Relaxed point defects in Li2TiGeGa2O8 (P2221)

Each is one defect in a periodic cell, named by the atoms that it adds and removes. Nearby atoms may have rearranged, and its site needn't be the most stable one. Unless it was free, the lattice is the bulk crystal's, which may come from another functional.

One interstitial H atom (Ga16Ge8HLi16O64Ti8, charge +1), loosely relaxed in r2SCAN:
113
Lattice="0 -11.5329 0 5.8721 -5.7665 -8.104 5.8721 -5.7665 8.104" pbc="T T T"
O 5.847 -15.757 -8.013
O 5.825 -10.011 -8.029
Li 5.887 -7.009 -6.074
Li 5.664 -12.971 -5.808
Ga 4.318 -10.098 -5.056
Ga 4.308 -4.349 -5.052
O 8.675 -12.997 -4.216
O 5.937 -10.036 -4.156
O 5.92 -15.785 -4.144
Li 7.249 -17.306 -4.049
Ti 7.146 -14.442 -4.013
Li 7.22 -11.553 -3.96
Ti 7.14 -8.65 -4.038
O 5.926 -7.284 -3.958
O 8.723 -15.78 -3.905
O 5.92 -13.056 -3.92
O 2.841 -10.028 -3.915
O 8.703 -10.041 -3.91
Ga 4.315 -7.198 -3.06
Ga 4.293 -12.969 -3.034
O 7.481 -14.502 -2.091
O 1.591 -8.755 -2.118
O 7.491 -8.735 -2.101
O 4.308 -5.669 -2.053
O 1.599 -2.972 -2.108
O 7.458 -17.193 -2.009
O 10.195 -17.196 -2.04
Li 5.877 -16.07 -2.009
Ge 8.829 -15.953 -2.018
O 10.148 -14.489 -1.953
O 1.571 -11.429 -2.016
O 4.309 -11.431 -2.046
O 7.456 -11.422 -1.983
O 10.188 -11.419 -2.049
Li 5.878 -10.299 -2.019
Ge 2.941 -10.19 -2.032
Ge 8.824 -10.177 -2.017
O 4.284 -8.742 -1.955
O 1.576 -5.665 -2.01
Ge 2.946 -4.419 -2.044
O 10.182 -20.248 -1.933
O 4.281 -14.513 -1.946
Ga 1.6 -7.219 -1.053
Ga 7.452 -18.719 -0.998
Ga 1.573 -12.953 -1.012
Ga 7.445 -12.955 -0.986
O 3.052 -4.266 -0.155
O 8.925 -15.791 -0.14
O 5.837 -13.041 -0.089
O 3.049 -10.031 -0.147
O 8.944 -10.003 -0.136
O 5.84 -7.274 -0.095
Ti 10.507 -20.161 0.002
Li 10.371 -17.276 0.018
Ti 4.626 -14.412 -0.003
Ti 10.481 -14.389 -0.008
Li 4.516 -11.531 -0.002
Li 10.396 -11.517 0.004
Ti 4.639 -8.658 -0.024
O 0.051 -7.228 0.016
Li 4.498 -5.767 -0.011
O 8.935 -18.788 0.143
O 5.832 -15.79 0.089
O 3.039 -13.045 0.143
O 8.927 -13.027 0.143
O 5.852 -10.021 0.083
O 3.049 -7.295 0.137
Ga 1.57 -4.203 0.929
Ga 7.441 -15.858 0.993
Ga 1.581 -10.106 1.003
Ga 7.457 -10.093 1.001
H 0.875 -6.377 1.074
O 1.454 -5.924 1.792
O 10.149 -20.098 1.949
O 4.279 -14.325 1.941
O 10.159 -14.325 1.942
O 4.298 -8.574 1.946
Ge 8.785 -18.64 2.023
O 7.433 -17.391 1.997
Ge 2.953 -12.872 2.028
Ge 8.822 -12.875 2.028
Li 5.892 -12.769 2.017
O 1.583 -11.63 2.013
O 4.32 -11.634 2.041
O 7.459 -11.627 1.999
O 10.195 -11.638 2.044
Ge 2.973 -7.197 2.018
Li 5.86 -6.99 2.018
O 4.223 -5.854 2.029
O 10.181 -17.417 2.067
O 7.475 -14.317 2.093
O 1.596 -8.557 2.121
O 7.466 -8.547 2.1
O 1.604 -2.783 2.113
Ga 4.306 -4.326 3.049
Ga 4.329 -10.115 3.056
O 8.7 -18.802 3.909
O 5.915 -15.793 3.944
O 2.845 -13.039 3.909
O 8.711 -13.039 3.907
Li 7.236 -17.298 4.049
Ti 7.136 -14.423 4.029
Li 7.247 -11.533 4.044
O 5.926 -10.026 3.967
O 5.926 -13.047 4.134
Ti 7.126 -8.643 4.051
O 5.899 -7.277 4.123
O 8.707 -10.026 4.187
Ga 4.324 -12.951 5.042
Ga 4.299 -7.18 5.043
Li 5.884 -16.046 6.065
Li 5.884 -10.285 6.074
O 5.846 -7.272 8.017

One interstitial H atom (Ga16Ge8HLi16O64Ti8, charge -1), loosely relaxed in r2SCAN:
113
Lattice="0 -11.5329 0 5.8721 -5.7665 -8.104 5.8721 -5.7665 8.104" pbc="T T T"
O 5.85 -10.013 -8.037
H 5.871 -15.89 -6.079
Li 5.871 -12.768 -6.07
Li 5.871 -7.003 -6.081
Ga 4.508 -15.866 -5.138
Ga 4.29 -10.106 -5.039
O 8.702 -18.813 -4.192
O 8.727 -12.993 -4.16
O 5.891 -10.014 -4.123
Ti 7.117 -8.649 -4.062
Li 7.239 -17.28 -4.048
Ti 7.132 -14.389 -4.005
O 5.907 -13.005 -3.952
Li 7.229 -11.517 -4.043
O 5.902 -7.273 -3.965
O 2.934 -4.24 -3.961
O 8.727 -15.779 -3.904
O 5.936 -15.737 -3.883
O 2.821 -10.032 -3.89
O 8.684 -10.029 -3.912
Ga 4.3 -12.946 -3.051
Ga 4.294 -7.202 -3.052
O 10.202 -17.178 -2.063
O 7.52 -14.478 -2.069
O 10.151 -11.426 -2.053
O 1.587 -8.721 -2.117
O 7.428 -8.741 -2.114
Ge 2.973 -4.415 -2.071
O 1.623 -2.975 -2.127
O 10.095 -20.245 -1.986
O 7.463 -17.193 -2.003
Li 5.898 -16.064 -1.973
Ge 8.828 -15.941 -2.026
O 1.556 -11.449 -2.026
O 4.274 -11.425 -2.015
O 7.412 -11.411 -1.994
Li 5.844 -10.272 -2.014
Ge 2.897 -10.182 -1.984
Ge 8.786 -10.175 -2.029
O 1.595 -5.659 -2.041
O 4.314 -5.683 -2.031
O 4.284 -14.487 -1.939
O 10.187 -14.507 -1.943
O 4.248 -8.742 -1.929
Ga 7.409 -18.731 -1.012
Ga 1.577 -12.968 -1.004
Ga 7.441 -12.941 -0.992
Ga 1.572 -7.18 -1.005
O 8.888 -10.013 -0.151
O 3.049 -4.266 -0.165
O 8.93 -15.795 -0.144
O 5.831 -13.045 -0.087
O 2.937 -10.006 -0.094
O 5.805 -7.29 -0.096
Ti 10.483 -20.153 -0.05
Li 10.387 -17.283 -0.011
Ti 4.615 -14.416 -0.01
Ti 10.497 -14.413 0.006
Li 4.477 -11.529 0.022
Li 10.374 -11.511 -0.005
Ti 4.569 -8.655 0.021
Li 4.494 -5.771 0.004
O 8.888 -18.759 0.104
O 5.835 -15.793 0.084
O 3.055 -13.055 0.135
O 8.912 -13.047 0.136
O 5.798 -10.02 0.109
O 3.032 -7.25 0.158
Ga 7.445 -15.872 0.985
Ga 7.424 -10.101 1.004
Ga 1.58 -4.34 0.983
Ga 1.362 -10.099 1.082
O 10.124 -20.027 1.883
O 10.14 -14.354 1.942
O 4.283 -14.336 1.948
Ge 8.812 -18.634 1.993
O 7.436 -17.395 1.998
O 10.172 -17.376 2.029
Ge 2.957 -12.9 2.028
Ge 8.784 -12.899 2.02
Li 5.871 -12.79 2.024
O 1.61 -11.7 2.003
O 10.132 -11.699 2.043
O 7.414 -11.648 1.988
O 4.284 -8.546 1.963
Li 5.872 -7.021 2.025
O 4.308 -5.863 2.049
O 1.571 -5.843 2.019
O 7.458 -14.336 2.1
O 4.328 -11.648 2.06
O 7.457 -8.545 2.085
Ge 2.93 -7.101 2.056
O 1.601 -2.82 2.106
O 1.616 -8.493 2.165
Ga 4.317 -10.102 3.044
Ga 4.296 -4.34 3.062
O 8.711 -18.783 3.89
O 8.687 -13.056 3.913
O 5.944 -10.021 3.939
Li 7.248 -17.305 4.044
O 5.906 -15.794 3.964
Li 7.265 -11.531 4.027
Ti 7.173 -8.656 4.028
Ti 7.127 -14.419 4.059
O 5.912 -13.046 4.136
O 5.938 -7.29 4.145
Ga 4.301 -12.943 5.04
Ga 4.333 -7.198 5.06
Li 5.844 -16.064 6.022
Li 5.898 -10.273 6.063
O 5.806 -15.737 7.932
O 5.835 -13.005 7.996
O 5.842 -7.271 8.014

One interstitial H atom (Ga16Ge8HLi16O64Ti8, atomic moments summing to 0.9 μB), loosely relaxed in r2SCAN:
113
Lattice="0 -11.5329 0 5.8721 -5.7665 -8.104 5.8721 -5.7665 8.104" pbc="T T T"
O 5.863 -15.775 -8.019
O 5.828 -10.014 -8.033
Li 5.887 -7.007 -6.074
Li 5.663 -12.973 -5.814
Ga 4.32 -10.097 -5.054
Ga 4.311 -4.344 -5.053
O 8.679 -12.994 -4.216
O 5.932 -10.041 -4.155
O 5.912 -15.794 -4.137
Li 7.243 -17.306 -4.05
Ti 7.148 -14.444 -4.018
Li 7.214 -11.555 -3.957
Ti 7.145 -8.65 -4.039
O 5.919 -7.279 -3.964
O 8.726 -15.785 -3.906
O 5.913 -13.047 -3.925
O 2.841 -10.027 -3.916
O 8.698 -10.045 -3.916
Ga 4.318 -7.196 -3.062
Ga 4.296 -12.966 -3.039
O 7.484 -14.505 -2.084
O 1.596 -8.753 -2.116
O 7.485 -8.735 -2.099
O 1.6 -2.972 -2.101
O 10.172 -20.254 -1.957
O 7.456 -17.194 -2.011
O 10.193 -17.195 -2.041
Li 5.878 -16.066 -2.011
Ge 8.827 -15.952 -2.018
O 4.28 -14.513 -1.951
O 10.149 -14.491 -1.957
O 1.572 -11.429 -2.02
O 4.307 -11.429 -2.045
O 7.458 -11.419 -1.987
O 10.187 -11.421 -2.049
Li 5.879 -10.295 -2.021
Ge 2.94 -10.187 -2.032
Ge 8.829 -10.168 -2.017
O 4.285 -8.742 -1.959
O 1.581 -5.665 -2.013
O 4.308 -5.669 -2.05
Ge 2.947 -4.418 -2.043
Ga 7.452 -18.72 -0.997
Ga 7.446 -12.954 -0.99
Ga 1.57 -12.95 -1.01
Ga 1.593 -7.217 -1.045
O 3.054 -4.268 -0.153
O 8.927 -15.794 -0.138
O 5.842 -13.038 -0.088
O 3.053 -10.033 -0.147
O 8.934 -10.012 -0.136
O 5.841 -7.27 -0.092
Ti 10.495 -20.168 0.005
Li 10.379 -17.285 0.017
Ti 4.624 -14.412 -0.004
Ti 10.477 -14.39 -0.008
Li 4.519 -11.531 -0.004
Li 10.403 -11.512 0.005
Ti 4.635 -8.658 -0.023
O 0.074 -7.209 0.029
Li 4.503 -5.766 -0.009
O 8.927 -18.783 0.144
O 5.838 -15.795 0.088
O 3.041 -13.044 0.141
O 8.927 -13.025 0.142
O 5.853 -10.025 0.081
O 3.057 -7.293 0.135
Ga 1.567 -4.207 0.928
Ga 7.443 -15.862 0.994
Ga 1.575 -10.103 0.997
Ga 7.456 -10.093 1
H 0.875 -6.385 1.071
O 1.458 -5.923 1.793
O 4.278 -14.324 1.943
O 10.157 -14.323 1.946
O 4.299 -8.573 1.95
O 10.142 -20.089 1.979
Ge 8.792 -18.647 2.024
O 7.435 -17.394 2.002
Ge 2.952 -12.872 2.026
Ge 8.821 -12.876 2.028
Li 5.892 -12.774 2.016
O 1.588 -11.628 2.014
O 4.322 -11.635 2.038
O 7.457 -11.627 2.001
O 10.191 -11.639 2.045
Ge 2.97 -7.197 2.017
Li 5.862 -6.994 2.021
O 4.226 -5.856 2.029
O 10.178 -17.412 2.066
O 7.475 -14.317 2.09
O 1.601 -8.555 2.115
O 7.461 -8.548 2.1
O 1.605 -2.78 2.104
Ga 4.33 -10.117 3.057
Ga 4.308 -4.327 3.052
O 8.694 -18.797 3.915
O 5.912 -15.797 3.948
O 2.843 -13.036 3.907
O 8.711 -13.036 3.908
Li 7.232 -17.296 4.049
Ti 7.137 -14.421 4.033
Li 7.244 -11.533 4.044
O 5.922 -10.031 3.971
O 5.922 -13.041 4.128
Ti 7.131 -8.644 4.052
O 5.895 -7.274 4.122
O 8.705 -10.028 4.188
Ga 4.323 -12.955 5.044
Ga 4.3 -7.18 5.043
Li 5.882 -16.04 6.073
Li 5.885 -10.285 6.075
O 5.849 -7.271 8.021
